Relaxed surfaces of YBa7F17 (F-43m)

Miller indices refer to the conventional cell with roughly a = 12.2 Å. A slab's termination, or an adsorbate's site, needn't be the most stable one. Unless it was free, the lattice is the bulk crystal's, which may come from another functional.

A (111) slab (14 Ba, 34 F and 2 Y atoms), relaxed in r2SCAN with the first 20 atoms held:
50
Lattice="8.6235 0 0 -4.3118 7.4682 0 0 0 29.2878" pbc="T T F"
F -2.065 3.786 12.264
F 2.065 3.786 12.264
F 0 7.363 12.264
Ba 0 2.411 13.236
Ba 4.312 2.489 13.181
Ba -2.224 6.263 13.236
Ba 2.224 6.263 13.236
F 2.25 1.299 14.023
F 6.374 1.299 14.023
F 4.312 4.87 14.023
F 0 4.979 14.347
F 0 0 14.941
F 4.312 2.489 15.932
F 0 2.823 15.939
F -1.867 6.057 15.939
F 1.867 6.057 15.939
Ba 2.088 1.205 16.646
Ba 6.536 1.205 16.646
Ba 4.312 5.057 16.646
Y 0 4.979 16.701
F 4.312 2.489 8.222
F 1.718 0.992 8.911
F 6.906 0.992 8.911
F 0 4.979 8.926
F 4.312 5.484 8.911
Ba 4.312 0.118 9.485
Ba 2.258 3.675 9.485
Ba 6.365 3.675 9.485
Y 0 0 9.863
F 0 2.241 10.571
F -2.371 6.348 10.571
F 2.371 6.348 10.571
F 4.312 2.489 10.732
F 0 0 12.081
F -1.924 3.868 17.533
F 1.924 3.868 17.533
F 0 7.201 17.533
F 0 0 17.807
F 0 4.979 19.05
F 2.17 1.253 19.321
F 6.453 1.253 19.321
F 4.312 4.962 19.321
Ba -2.148 3.739 20.183
Ba 2.148 3.739 20.183
Ba 0 7.459 20.183
Ba 0 0 20.333
F 4.312 2.489 21.023
F 0 2.537 21.078
F -2.115 6.2 21.078
F 2.115 6.2 21.078

A (110) slab (21 Ba, 51 F and 3 Y atoms), relaxed in r2SCAN:
75
Lattice="8.6235 0 0 0 12.1955 0 0 0 29.3133" pbc="T T F"
F 0 7.422 8.019
F 0 10.679 8.033
F 4.312 10.389 8.183
Ba 2.038 9.055 8.409
Ba 6.585 9.055 8.409
F 4.312 7.271 8.595
Ba 4.312 0.069 10.167
F 2.524 4.93 10.331
F 6.099 4.93 10.331
F 0 9.055 10.334
F 2.275 10.701 10.345
F 6.348 10.701 10.345
Ba 0 12.08 10.344
F 2.068 1.437 10.382
F 6.555 1.437 10.382
Ba 0 6.243 10.356
Y 4.312 6.23 10.549
F 2.411 7.55 10.494
F 6.213 7.55 10.494
F 4.312 1.451 12.312
F 0 4.525 12.33
F 4.312 4.787 12.313
F 4.312 7.523 12.379
Ba 2.225 3.038 12.475
Ba 6.399 3.038 12.475
Ba 2.093 9.231 12.515
Ba 6.53 9.231 12.515
F 0 7.565 12.606
F 4.312 10.698 12.553
F 0 1.386 12.731
F 0 10.915 12.781
Y 0 0.094 14.657
Ba 4.312 0.214 14.657
F 1.855 1.386 14.657
F 6.768 1.386 14.657
F 4.312 2.962 14.657
F 2.048 4.591 14.657
F 6.576 4.591 14.657
Ba 4.312 5.957 14.657
Ba 0 6.066 14.657
F 2.243 7.685 14.657
F 6.38 7.685 14.657
F 1.917 10.911 14.657
F 6.707 10.911 14.657
F 0 10.915 16.532
F 0 1.386 16.582
F 0 7.565 16.707
Ba 2.225 3.038 16.839
Ba 6.399 3.038 16.839
Ba 2.093 9.231 16.799
Ba 6.53 9.231 16.799
F 4.312 10.698 16.76
F 4.312 7.523 16.935
F 4.312 1.451 17.001
F 0 4.525 16.983
F 4.312 4.787 17.001
Y 4.312 6.23 18.764
F 2.411 7.55 18.82
F 6.213 7.55 18.82
F 2.068 1.437 18.931
F 6.555 1.437 18.931
F 2.524 4.93 18.983
F 6.099 4.93 18.983
Ba 0 6.243 18.958
F 0 9.055 18.98
F 2.275 10.701 18.968
F 6.348 10.701 18.968
Ba 0 12.08 18.969
Ba 4.312 0.069 19.147
F 4.312 7.271 20.719
Ba 2.038 9.055 20.904
Ba 6.585 9.055 20.904
F 4.312 10.389 21.131
F 0 7.422 21.294
F 0 10.679 21.281

A (111) slab (14 Ba, 34 F and 2 Y atoms), relaxed in r2SCAN with the first 23 atoms held:
50
Lattice="8.6235 0 0 -4.3118 7.4682 0 0 0 28.591" pbc="T T F"
F 0 0 11.886
F 4.312 0.334 11.893
F 2.445 3.567 11.893
F 6.179 3.567 11.893
Ba 0 2.568 12.599
Ba -2.088 6.184 12.599
Ba 2.088 6.184 12.599
Y 4.312 2.489 12.655
F 2.389 1.379 13.44
F 6.234 1.379 13.44
F 4.312 4.709 13.44
F 0 4.979 13.65
F 4.312 2.489 14.941
F 0 2.385 15.258
F -2.247 6.276 15.258
F 2.247 6.276 15.258
Ba 2.224 1.284 16.231
Ba 6.399 1.284 16.231
Ba 4.312 4.9 16.231
Ba 0 4.979 16.175
F -2.062 3.788 17.017
F 2.062 3.788 17.017
F 0 7.36 17.017
F 0 4.979 8.119
F 2.232 1.289 8.333
F 6.392 1.289 8.333
F 4.312 4.891 8.333
Ba 0 0 8.958
Ba -2.089 3.773 9.208
Ba 2.089 3.773 9.208
Ba 0 7.391 9.208
F 0 2.342 10.017
F -2.284 6.297 10.017
F 2.284 6.297 10.017
F 4.312 2.489 10.37
F 0 4.979 11.033
F 0 0 17.339
F 4.312 2.489 18.103
F 1.922 1.11 18.877
F 6.701 1.11 18.877
F 4.312 5.248 18.877
F 0 4.979 19.095
Y 0 0 19.552
Ba 4.312 0.144 19.651
Ba 2.28 3.662 19.651
Ba 6.343 3.662 19.651
F 0 2.036 20.469
F -2.548 6.45 20.469
F 2.548 6.45 20.469
F 4.312 2.489 20.858

A (331) slab (28 Ba, 68 F and 4 Y atoms), relaxed in r2SCAN with the first 49 atoms held:
100
Lattice="8.6235 0 0 4.3118 18.7945 0 0 0 29.5247" pbc="T T F"
F 2.065 0.557 12.41
F 6.558 0.557 12.41
F 4.312 9.85 12.528
Ba 2.088 8.392 12.708
Ba 6.536 8.392 12.708
F 8.624 10.157 12.659
Ba 4.312 17.712 12.797
Ba 8.624 17.805 12.775
F 4.312 6.71 12.935
F 6.562 16.386 13.109
F 10.685 16.386 13.109
F 8.624 6.881 13.231
F 4.312 4.089 13.496
F 4.312 14.838 13.474
F 8.624 3.873 13.75
F 6.757 13.155 13.871
F 10.49 13.155 13.871
Ba 2.224 2.489 14.24
Ba 6.399 2.489 14.24
Y 8.624 11.87 14.174
Ba 4.312 11.964 14.151
F 4.312 0.903 14.447
F 6.701 10.547 14.485
F 10.546 10.547 14.485
F 8.624 0.882 14.788
F 2.247 7.481 15.208
F 6.377 7.481 15.208
F 8.624 16.775 15.326
Ba 6.399 15.317 15.506
Ba 10.848 15.317 15.506
F 4.312 17.081 15.457
Ba 4.312 5.841 15.595
Ba 8.624 5.935 15.573
F 8.624 13.634 15.733
F 2.062 4.516 15.907
F 6.562 4.516 15.907
F 4.312 13.805 16.029
F 4.312 2.968 16.272
F 8.624 11.014 16.294
F 4.312 10.798 16.548
F 1.867 1.285 16.669
F 6.757 1.285 16.669
Ba 4.312 0.094 16.949
Y 0 0 16.971
Ba 6.536 9.413 17.038
Ba 10.711 9.413 17.038
F 8.624 7.827 17.245
F 6.234 17.471 17.283
F 11.013 17.471 17.283
F 8.624 8.918 8.09
F 4.312 8.651 8.307
F 8.624 5.714 8.788
Ba 2.028 7.406 8.776
Ba 6.595 7.406 8.776
F 4.312 5.649 9.323
F 6.526 12.355 9.679
F 10.721 12.355 9.679
Ba 4.312 10.925 9.825
Ba 8.624 10.846 10.026
F 2.252 9.448 10.316
F 6.371 9.448 10.316
F 8.624 7.782 10.698
F 4.312 15.883 10.836
F 2.416 6.361 11.102
F 6.208 6.361 11.102
F 8.624 15.69 11.128
Ba 8.624 5.021 11.308
Y 4.312 5.05 11.448
Ba 6.379 14.361 11.453
Ba 10.868 14.361 11.453
F 2.475 3.813 11.615
F 6.148 3.813 11.615
F 4.312 12.691 11.644
F 8.624 12.712 12.024
F 4.312 7.776 17.548
F 6.53 14.182 17.971
F 10.717 14.182 17.971
F 4.312 5.119 18.13
F 8.623 4.789 18.21
Ba 2.277 3.37 18.278
Ba 6.347 3.37 18.278
Ba 8.623 12.768 18.351
Ba 4.312 12.916 18.437
F 8.624 1.522 18.58
F 6.369 11.354 18.747
F 10.878 11.354 18.747
F 4.312 1.883 18.918
F 8.623 9.681 19.149
F 2.395 8.152 19.367
F 6.228 8.152 19.367
Y 4.312 6.88 19.595
Ba 8.623 6.969 19.746
F 2.538 5.585 20.054
F 6.085 5.585 20.054
F 4.312 11.476 20.874
Ba 6.598 10.19 20.996
Ba 10.649 10.19 20.996
F 8.623 11.833 20.982
F 4.312 8.317 21.25
F 8.623 8.632 21.744
